Relaxed structures from a DFT study of the Al vacancy on Al/Ni-terminated CsCl-type NiAl(211)

They can include metastable forms and reference structures, such as a clean host or a free molecule. Learned potentials proposed many of the starting structures, and made any amorphous part.

A slab (Al47Ni48), relaxed in r2SCAN with the first 36 atoms held:
95
Lattice="12.1499 0 0 0 9.9204 0 0 0 23" pbc="T T F"
Al 2.025 0.827 6.5
Al 6.075 0.827 6.5
Al 10.125 0.827 6.5
Ni 2.025 3.307 6.5
Ni 6.075 3.307 6.5
Ni 10.125 3.307 6.5
Al 2.025 5.787 6.5
Al 6.075 5.787 6.5
Al 10.125 5.787 6.5
Ni 2.025 8.267 6.5
Ni 6.075 8.267 6.5
Ni 10.125 8.267 6.5
Ni 0 0 7.669
Ni 4.05 0 7.669
Ni 8.1 0 7.669
Al 0 2.48 7.669
Al 4.05 2.48 7.669
Al 8.1 2.48 7.669
Ni 0 4.96 7.669
Ni 4.05 4.96 7.669
Ni 8.1 4.96 7.669
Al 0 7.44 7.669
Al 4.05 7.44 7.669
Al 8.1 7.44 7.669
Ni 2.025 1.653 8.838
Ni 6.075 1.653 8.838
Ni 10.125 1.653 8.838
Al 2.025 4.133 8.838
Al 6.075 4.133 8.838
Al 10.125 4.133 8.838
Ni 2.025 6.614 8.838
Ni 6.075 6.614 8.838
Ni 10.125 6.614 8.838
Al 2.025 9.094 8.838
Al 6.075 9.094 8.838
Al 10.125 9.094 8.838
Al 0 0.817 10.011
Al 4.051 0.8 9.976
Al 8.099 0.8 9.976
Ni 0 3.274 9.997
Ni 4.045 3.271 9.986
Ni 8.104 3.271 9.986
Al 0 5.763 9.976
Al 4.049 5.759 9.979
Al 8.1 5.759 9.979
Ni 0 8.243 9.981
Ni 4.052 8.23 9.988
Ni 8.098 8.23 9.988
Ni 2.031 0.03 11.187
Ni 6.075 0.034 11.194
Ni 10.119 0.029 11.186
Al 2.017 2.483 11.19
Al 6.075 2.494 11.182
Al 10.133 2.483 11.189
Ni 2.016 4.987 11.18
Ni 6.075 4.99 11.192
Ni 10.134 4.986 11.179
Al 10.124 7.45 11.184
Al 2.026 7.45 11.184
Al 6.075 7.454 11.19
Ni 4.06 1.628 12.296
Ni 8.09 1.628 12.296
Al 0 4.101 12.306
Al 4.041 4.11 12.279
Al 8.108 4.109 12.279
Ni 0 6.604 12.285
Ni 4.052 6.594 12.3
Ni 8.098 6.593 12.3
Al 0 9.082 12.264
Al 4.051 9.073 12.281
Al 8.1 9.073 12.28
Ni 0 1.674 12.422
Ni 2.04 3.338 13.469
Ni 6.075 3.334 13.51
Ni 10.109 3.338 13.467
Ni 2.027 8.292 13.517
Ni 6.075 8.308 13.53
Ni 10.123 8.292 13.516
Al 6.074 0.837 13.642
Al 1.989 0.86 13.617
Al 10.161 0.859 13.616
Al 2.029 5.789 13.611
Al 6.075 5.795 13.623
Al 10.121 5.788 13.61
Ni 12.148 9.721 14.436
Ni 0 4.931 14.46
Ni 4.044 4.892 14.459
Ni 8.106 4.892 14.458
Ni 4.019 9.859 14.457
Ni 8.13 9.859 14.456
Al 4.03 2.467 14.599
Al 8.12 2.467 14.599
Al 0 7.369 14.608
Al 4.045 7.423 14.601
Al 8.106 7.423 14.601

A slab (Al47Ni48), relaxed in r2SCAN with the first 36 atoms held:
95
Lattice="12.1499 0 0 0 9.9204 0 0 0 23" pbc="T T F"
Al 2.025 0.827 6.5
Al 6.075 0.827 6.5
Al 10.125 0.827 6.5
Ni 2.025 3.307 6.5
Ni 6.075 3.307 6.5
Ni 10.125 3.307 6.5
Al 2.025 5.787 6.5
Al 6.075 5.787 6.5
Al 10.125 5.787 6.5
Ni 2.025 8.267 6.5
Ni 6.075 8.267 6.5
Ni 10.125 8.267 6.5
Ni 0 0 7.669
Ni 4.05 0 7.669
Ni 8.1 0 7.669
Al 0 2.48 7.669
Al 4.05 2.48 7.669
Al 8.1 2.48 7.669
Ni 0 4.96 7.669
Ni 4.05 4.96 7.669
Ni 8.1 4.96 7.669
Al 0 7.44 7.669
Al 4.05 7.44 7.669
Al 8.1 7.44 7.669
Ni 2.025 1.653 8.838
Ni 6.075 1.653 8.838
Ni 10.125 1.653 8.838
Al 2.025 4.133 8.838
Al 6.075 4.133 8.838
Al 10.125 4.133 8.838
Ni 2.025 6.614 8.838
Ni 6.075 6.614 8.838
Ni 10.125 6.614 8.838
Al 2.025 9.094 8.838
Al 6.075 9.094 8.838
Al 10.125 9.094 8.838
Al 0.001 0.802 9.964
Al 4.051 0.792 9.969
Al 8.098 0.798 9.98
Ni 0.003 3.286 10.01
Ni 4.049 3.263 9.977
Ni 8.098 3.274 9.987
Al 0 5.762 9.992
Al 4.042 5.758 9.978
Al 8.11 5.759 9.98
Ni 0 8.233 9.992
Ni 4.052 8.231 9.993
Ni 8.097 8.232 9.99
Ni 2.028 0.029 11.198
Ni 6.08 0.025 11.2
Ni 10.115 0.017 11.182
Al 2.025 2.464 11.2
Al 6.083 2.487 11.181
Al 10.115 2.484 11.175
Ni 2.006 4.973 11.207
Ni 6.088 4.99 11.176
Ni 10.137 4.977 11.208
Al 2.024 7.447 11.194
Al 6.079 7.449 11.19
Al 10.122 7.445 11.189
Ni 12.115 1.659 12.248
Al 4.074 4.119 12.249
Ni 4.092 1.635 12.259
Ni 8.087 1.611 12.315
Al 8.091 4.092 12.287
Ni 4.07 6.596 12.289
Ni 8.095 6.576 12.304
Ni 12.134 6.616 12.332
Al 0.014 9.116 12.264
Al 4.032 9.086 12.284
Al 8.1 9.053 12.291
Al 12.141 4.157 12.389
Ni 2.052 3.372 13.433
Ni 6.045 3.296 13.535
Ni 10.13 3.268 13.491
Ni 2.022 8.302 13.544
Ni 6.065 8.268 13.536
Ni 10.125 8.26 13.539
Al 10.136 0.796 13.629
Ni 2.043 0.909 13.576
Al 10.159 5.742 13.614
Al 1.995 5.79 13.59
Al 6.075 5.755 13.637
Al 6.045 0.802 13.65
Ni 4.015 4.854 14.437
Ni 0.071 9.877 14.429
Al 0.166 2.375 14.496
Ni 8.131 4.861 14.461
Ni 3.989 9.792 14.453
Ni 8.091 9.825 14.471
Al 3.899 2.373 14.553
Al 8.102 2.441 14.612
Al 4.031 7.375 14.606
Al 8.106 7.38 14.603
Al 0.004 7.551 14.565

A slab (Al47Ni48), relaxed in r2SCAN with the first 36 atoms held:
95
Lattice="12.1499 0 0 0 9.9204 0 0 0 23" pbc="T T F"
Al 2.025 0.827 6.5
Al 6.075 0.827 6.5
Al 10.125 0.827 6.5
Ni 2.025 3.307 6.5
Ni 6.075 3.307 6.5
Ni 10.125 3.307 6.5
Al 2.025 5.787 6.5
Al 6.075 5.787 6.5
Al 10.125 5.787 6.5
Ni 2.025 8.267 6.5
Ni 6.075 8.267 6.5
Ni 10.125 8.267 6.5
Ni 0 0 7.669
Ni 4.05 0 7.669
Ni 8.1 0 7.669
Al 0 2.48 7.669
Al 4.05 2.48 7.669
Al 8.1 2.48 7.669
Ni 0 4.96 7.669
Ni 4.05 4.96 7.669
Ni 8.1 4.96 7.669
Al 0 7.44 7.669
Al 4.05 7.44 7.669
Al 8.1 7.44 7.669
Ni 2.025 1.653 8.838
Ni 6.075 1.653 8.838
Ni 10.125 1.653 8.838
Al 2.025 4.133 8.838
Al 6.075 4.133 8.838
Al 10.125 4.133 8.838
Ni 2.025 6.614 8.838
Ni 6.075 6.614 8.838
Ni 10.125 6.614 8.838
Al 2.025 9.094 8.838
Al 6.075 9.094 8.838
Al 10.125 9.094 8.838
Al 0.002 0.796 9.973
Al 4.044 0.793 9.969
Al 8.108 0.798 9.98
Ni 4.043 3.261 9.985
Ni 8.089 3.274 9.997
Ni 12.146 3.271 9.986
Al 0 5.771 9.975
Al 4.055 5.756 9.978
Al 8.098 5.758 9.978
Ni 4.055 8.226 9.981
Ni 8.104 8.232 9.978
Ni 0.005 8.259 10.032
Ni 2.015 0.018 11.196
Ni 6.078 0.023 11.178
Ni 10.15 0.008 11.2
Al 2.014 2.466 11.22
Al 6.069 2.485 11.191
Al 10.098 2.493 11.181
Ni 2.032 4.989 11.187
Ni 6.092 4.989 11.202
Ni 10.107 4.989 11.185
Al 6.086 7.447 11.18
Al 10.127 7.45 11.177
Al 2.031 7.454 11.19
Ni 12.083 1.67 12.24
Ni 4.064 1.619 12.268
Ni 8.075 1.613 12.3
Al 4.069 4.114 12.262
Al 8.102 4.086 12.31
Al 12.137 4.155 12.255
Ni 4.089 6.595 12.296
Ni 8.099 6.574 12.309
Ni 12.138 6.643 12.283
Al 4.053 9.079 12.259
Al 8.095 9.059 12.268
Al 0.056 9.186 12.471
Ni 2.046 3.439 13.46
Ni 2.069 8.292 13.503
Ni 6.08 8.272 13.515
Ni 10.122 8.256 13.473
Al 6.038 0.795 13.647
Al 10.148 0.793 13.592
Ni 1.944 0.909 13.562
Ni 6.037 3.289 13.552
Ni 10.178 3.277 13.564
Al 2.043 5.838 13.606
Al 6.085 5.764 13.645
Al 10.127 5.762 13.625
Ni 3.939 9.812 14.417
Ni 8.115 9.833 14.442
Al 3.86 2.361 14.548
Al 0.18 2.451 14.468
Ni 0.026 4.907 14.452
Ni 4.049 4.855 14.456
Ni 8.109 4.855 14.486
Al 8.109 2.423 14.6
Al 0.015 7.427 14.553
Al 4.062 7.405 14.616
Al 8.117 7.408 14.606

A slab (Al47Ni48), relaxed in r2SCAN with the first 36 atoms held:
95
Lattice="12.1499 0 0 0 9.9204 0 0 0 23" pbc="T T F"
Al 2.025 0.827 6.5
Al 6.075 0.827 6.5
Al 10.125 0.827 6.5
Ni 2.025 3.307 6.5
Ni 6.075 3.307 6.5
Ni 10.125 3.307 6.5
Al 2.025 5.787 6.5
Al 6.075 5.787 6.5
Al 10.125 5.787 6.5
Ni 2.025 8.267 6.5
Ni 6.075 8.267 6.5
Ni 10.125 8.267 6.5
Ni 0 0 7.669
Ni 4.05 0 7.669
Ni 8.1 0 7.669
Al 0 2.48 7.669
Al 4.05 2.48 7.669
Al 8.1 2.48 7.669
Ni 0 4.96 7.669
Ni 4.05 4.96 7.669
Ni 8.1 4.96 7.669
Al 0 7.44 7.669
Al 4.05 7.44 7.669
Al 8.1 7.44 7.669
Ni 2.025 1.653 8.838
Ni 6.075 1.653 8.838
Ni 10.125 1.653 8.838
Al 2.025 4.133 8.838
Al 6.075 4.133 8.838
Al 10.125 4.133 8.838
Ni 2.025 6.614 8.838
Ni 6.075 6.614 8.838
Ni 10.125 6.614 8.838
Al 2.025 9.094 8.838
Al 6.075 9.094 8.838
Al 10.125 9.094 8.838
Al 0 0.784 9.963
Al 4.043 0.8 9.981
Al 8.107 0.8 9.981
Ni 0 3.266 10.003
Ni 4.057 3.271 9.984
Ni 8.093 3.271 9.984
Al 0 5.756 9.977
Al 4.049 5.759 9.98
Al 8.101 5.759 9.98
Ni 0 8.232 10.001
Ni 4.046 8.235 9.985
Ni 8.103 8.234 9.985
Ni 2.013 0.028 11.221
Ni 6.075 0.039 11.188
Ni 10.137 0.028 11.221
Al 2.04 2.493 11.186
Al 6.075 2.494 11.192
Al 10.11 2.493 11.186
Ni 2.018 4.985 11.192
Ni 6.075 4.998 11.2
Ni 10.132 4.985 11.192
Al 2.027 7.451 11.178
Al 6.075 7.458 11.182
Al 10.123 7.451 11.178
Ni 0.001 1.616 12.2
Ni 4.058 1.63 12.304
Ni 8.092 1.63 12.304
Al 0 4.09 12.315
Al 4.054 4.115 12.28
Al 8.096 4.115 12.28
Ni 0 6.621 12.273
Ni 4.064 6.598 12.301
Ni 8.086 6.598 12.301
Al 4.058 9.079 12.268
Al 8.092 9.079 12.268
Al 0 9.11 12.379
Ni 6.075 3.335 13.529
Ni 2.062 3.378 13.513
Ni 10.087 3.378 13.514
Ni 2.035 8.294 13.482
Ni 6.075 8.31 13.519
Ni 10.115 8.295 13.482
Al 2.029 5.811 13.615
Al 6.075 5.806 13.635
Al 10.121 5.811 13.615
Al 6.075 0.829 13.655
Al 1.89 0.876 13.659
Al 10.26 0.876 13.659
Ni -0.001 2.488 14.377
Ni 3.97 9.88 14.427
Ni 8.18 9.88 14.427
Ni 0 4.915 14.467
Ni 4.05 4.904 14.46
Ni 8.1 4.904 14.46
Al 0 7.417 14.543
Al 4.015 2.462 14.603
Al 8.134 2.462 14.603
Al 4.039 7.448 14.603
Al 8.111 7.447 14.603

A slab (Al47Ni48), relaxed in r2SCAN with the first 36 atoms held:
95
Lattice="12.1499 0 0 0 9.9204 0 0 0 23" pbc="T T F"
Al 2.025 0.827 6.5
Al 6.075 0.827 6.5
Al 10.125 0.827 6.5
Ni 2.025 3.307 6.5
Ni 6.075 3.307 6.5
Ni 10.125 3.307 6.5
Al 2.025 5.787 6.5
Al 6.075 5.787 6.5
Al 10.125 5.787 6.5
Ni 2.025 8.267 6.5
Ni 6.075 8.267 6.5
Ni 10.125 8.267 6.5
Ni 0 0 7.669
Ni 4.05 0 7.669
Ni 8.1 0 7.669
Al 0 2.48 7.669
Al 4.05 2.48 7.669
Al 8.1 2.48 7.669
Ni 0 4.96 7.669
Ni 4.05 4.96 7.669
Ni 8.1 4.96 7.669
Al 0 7.44 7.669
Al 4.05 7.44 7.669
Al 8.1 7.44 7.669
Ni 2.025 1.653 8.838
Ni 6.075 1.653 8.838
Ni 10.125 1.653 8.838
Al 2.025 4.133 8.838
Al 6.075 4.133 8.838
Al 10.125 4.133 8.838
Ni 2.025 6.614 8.838
Ni 6.075 6.614 8.838
Ni 10.125 6.614 8.838
Al 2.025 9.094 8.838
Al 6.075 9.094 8.838
Al 10.125 9.094 8.838
Al 0 0.798 9.963
Al 4.052 0.799 9.979
Al 8.098 0.799 9.979
Ni 0 3.288 10.031
Ni 4.054 3.27 9.976
Ni 8.096 3.27 9.976
Al 0 5.756 9.998
Al 4.036 5.758 9.981
Al 8.114 5.758 9.981
Ni 0 8.221 9.977
Ni 4.046 8.232 9.995
Ni 8.103 8.232 9.995
Ni 2.035 0.024 11.19
Ni 6.075 0.038 11.206
Ni 10.115 0.024 11.19
Al 2.031 2.486 11.176
Al 6.075 2.493 11.18
Al 10.118 2.486 11.175
Ni 1.989 4.972 11.22
Ni 6.075 4.992 11.171
Ni 10.161 4.972 11.22
Al 2.021 7.442 11.19
Al 10.129 7.442 11.19
Al 6.075 7.456 11.188
Ni 0 1.608 12.223
Ni 4.067 1.633 12.305
Ni 8.083 1.633 12.305
Al 4.061 4.118 12.262
Al 8.089 4.118 12.262
Ni 0 6.597 12.343
Ni 4.056 6.597 12.293
Ni 8.094 6.597 12.293
Al 0 9.086 12.253
Al 4.048 9.075 12.286
Al 8.102 9.075 12.286
Al 0 4.1 12.467
Ni 2.098 3.34 13.466
Ni 6.075 3.342 13.508
Ni 10.052 3.34 13.466
Ni 2.026 8.3 13.531
Ni 6.075 8.302 13.531
Ni 10.124 8.3 13.531
Al 6.075 0.837 13.646
Al 2.003 0.89 13.62
Al 10.147 0.891 13.62
Al 1.993 5.779 13.615
Al 6.075 5.796 13.618
Al 10.157 5.779 13.614
Ni 0 2.447 14.404
Ni 4.03 4.904 14.44
Ni 8.12 4.904 14.44
Ni 0 9.905 14.426
Ni 4.03 9.857 14.462
Ni 8.12 9.857 14.462
Al 4.051 2.475 14.618
Al 8.1 2.475 14.618
Al 4.039 7.413 14.597
Al 8.111 7.413 14.597
Al 0 7.577 14.554

A slab (Al47Ni48), relaxed in r2SCAN with the first 36 atoms held:
95
Lattice="12.1499 0 0 0 9.9204 0 0 0 23" pbc="T T F"
Al 2.025 0.827 6.5
Al 6.075 0.827 6.5
Al 10.125 0.827 6.5
Ni 2.025 3.307 6.5
Ni 6.075 3.307 6.5
Ni 10.125 3.307 6.5
Al 2.025 5.787 6.5
Al 6.075 5.787 6.5
Al 10.125 5.787 6.5
Ni 2.025 8.267 6.5
Ni 6.075 8.267 6.5
Ni 10.125 8.267 6.5
Ni 0 0 7.669
Ni 4.05 0 7.669
Ni 8.1 0 7.669
Al 0 2.48 7.669
Al 4.05 2.48 7.669
Al 8.1 2.48 7.669
Ni 0 4.96 7.669
Ni 4.05 4.96 7.669
Ni 8.1 4.96 7.669
Al 0 7.44 7.669
Al 4.05 7.44 7.669
Al 8.1 7.44 7.669
Ni 2.025 1.653 8.838
Ni 6.075 1.653 8.838
Ni 10.125 1.653 8.838
Al 2.025 4.133 8.838
Al 6.075 4.133 8.838
Al 10.125 4.133 8.838
Ni 2.025 6.614 8.838
Ni 6.075 6.614 8.838
Ni 10.125 6.614 8.838
Al 2.025 9.094 8.838
Al 6.075 9.094 8.838
Al 10.125 9.094 8.838
Al 0.001 0.827 10.01
Al 4.053 0.794 9.973
Al 8.099 0.801 9.975
Ni 4.048 3.263 9.98
Ni 8.105 3.276 9.986
Ni 12.148 3.302 10.045
Al 0.003 5.757 9.97
Al 4.042 5.752 9.966
Al 8.111 5.759 9.98
Ni 4.047 8.22 9.987
Ni 8.096 8.235 9.993
Ni 12.148 8.235 9.983
Ni 2.035 0.021 11.185
Ni 6.09 0.039 11.199
Ni 10.112 0.028 11.173
Al 2.011 2.469 11.167
Al 6.079 2.493 11.182
Al 10.137 2.477 11.179
Ni 2.006 4.958 11.191
Ni 6.079 4.994 11.179
Ni 10.159 4.961 11.195
Al 2.02 7.429 11.21
Al 6.081 7.457 11.187
Al 10.102 7.452 11.178
Ni 12.076 6.621 12.229
Al 12.137 9.113 12.248
Ni 4.075 1.639 12.291
Ni 8.087 1.619 12.299
Al 4.054 4.121 12.253
Al 8.09 4.108 12.267
Ni 4.099 6.572 12.261
Ni 8.085 6.587 12.296
Al 4.072 9.081 12.264
Al 8.111 9.059 12.306
Ni 12.14 1.725 12.426
Al 0.047 4.186 12.529
Ni 2.11 3.312 13.431
Ni 10.056 3.314 13.408
Ni 1.981 5.957 13.448
Ni 6.064 3.338 13.519
Ni 6.049 8.278 13.544
Ni 2.047 8.428 13.462
Al 10.162 0.831 13.609
Al 1.986 0.898 13.618
Al 6.063 5.787 13.649
Al 10.141 5.761 13.587
Ni 10.177 8.23 13.557
Al 6.088 0.816 13.651
Ni 3.963 4.878 14.443
Ni 8.123 4.884 14.443
Ni 0.011 9.706 14.438
Al 0.196 7.326 14.503
Al 3.894 7.364 14.538
Ni 4.024 9.848 14.451
Ni 8.14 9.838 14.475
Al 4.069 2.44 14.611
Al 8.117 2.457 14.602
Al 8.118 7.404 14.6
Al 1.718 4.718 15.295

A slab (Al47Ni48), relaxed in r2SCAN with the first 36 atoms held:
95
Lattice="12.1499 0 0 0 9.9204 0 0 0 23" pbc="T T F"
Al 2.025 0.827 6.5
Al 6.075 0.827 6.5
Al 10.125 0.827 6.5
Ni 2.025 3.307 6.5
Ni 6.075 3.307 6.5
Ni 10.125 3.307 6.5
Al 2.025 5.787 6.5
Al 6.075 5.787 6.5
Al 10.125 5.787 6.5
Ni 2.025 8.267 6.5
Ni 6.075 8.267 6.5
Ni 10.125 8.267 6.5
Ni 0 0 7.669
Ni 4.05 0 7.669
Ni 8.1 0 7.669
Al 0 2.48 7.669
Al 4.05 2.48 7.669
Al 8.1 2.48 7.669
Ni 0 4.96 7.669
Ni 4.05 4.96 7.669
Ni 8.1 4.96 7.669
Al 0 7.44 7.669
Al 4.05 7.44 7.669
Al 8.1 7.44 7.669
Ni 2.025 1.653 8.838
Ni 6.075 1.653 8.838
Ni 10.125 1.653 8.838
Al 2.025 4.133 8.838
Al 6.075 4.133 8.838
Al 10.125 4.133 8.838
Ni 2.025 6.614 8.838
Ni 6.075 6.614 8.838
Ni 10.125 6.614 8.838
Al 2.025 9.094 8.838
Al 6.075 9.094 8.838
Al 10.125 9.094 8.838
Al 0.004 0.799 9.955
Al 4.054 0.794 9.971
Al 8.1 0.801 9.982
Ni -0.001 3.271 9.985
Ni 4.044 3.264 9.988
Ni 8.089 3.276 9.993
Al 4.05 5.758 9.973
Al 8.099 5.762 9.977
Al 12.147 5.771 10.01
Ni 4.049 8.229 9.989
Ni 8.111 8.236 9.999
Ni 12.148 8.22 9.972
Ni 2.041 0.04 11.2
Ni 6.089 0.024 11.197
Ni 10.124 0.029 11.184
Al 2.019 2.47 11.222
Al 6.071 2.487 11.193
Al 10.102 2.5 11.181
Ni 2.029 4.986 11.19
Ni 6.078 4.982 11.182
Ni 10.106 4.996 11.193
Al 2.021 7.44 11.184
Al 10.136 7.449 11.207
Al 6.084 7.451 11.186
Ni 12.094 1.647 12.228
Al 0.025 9.099 12.218
Ni 4.071 1.619 12.274
Ni 8.078 1.619 12.314
Al 4.06 4.119 12.267
Al 8.095 4.099 12.302
Al 12.134 4.139 12.252
Ni 4.076 6.598 12.287
Ni 8.088 6.579 12.3
Al 4.046 9.078 12.275
Al 8.126 9.057 12.3
Ni 12.145 6.649 12.415
Ni 6.036 3.311 13.544
Ni 10.155 3.295 13.547
Ni 2.03 3.432 13.469
Ni 2.022 8.329 13.475
Ni 6.082 8.28 13.524
Ni 10.228 8.337 13.53
Al 10.143 0.83 13.606
Ni 1.956 0.923 13.602
Al 6.083 5.776 13.642
Al 10.164 5.805 13.62
Al 1.992 5.86 13.611
Al 6.036 0.808 13.658
Ni 0.012 4.758 14.433
Ni 4.019 4.889 14.447
Ni 3.945 9.829 14.43
Al 0.154 2.388 14.526
Al 3.878 2.401 14.545
Ni 8.137 4.892 14.468
Ni 8.107 9.862 14.462
Al 8.1 2.462 14.606
Al 4.033 7.416 14.592
Al 8.152 7.429 14.587
Al 0.266 9.543 14.719
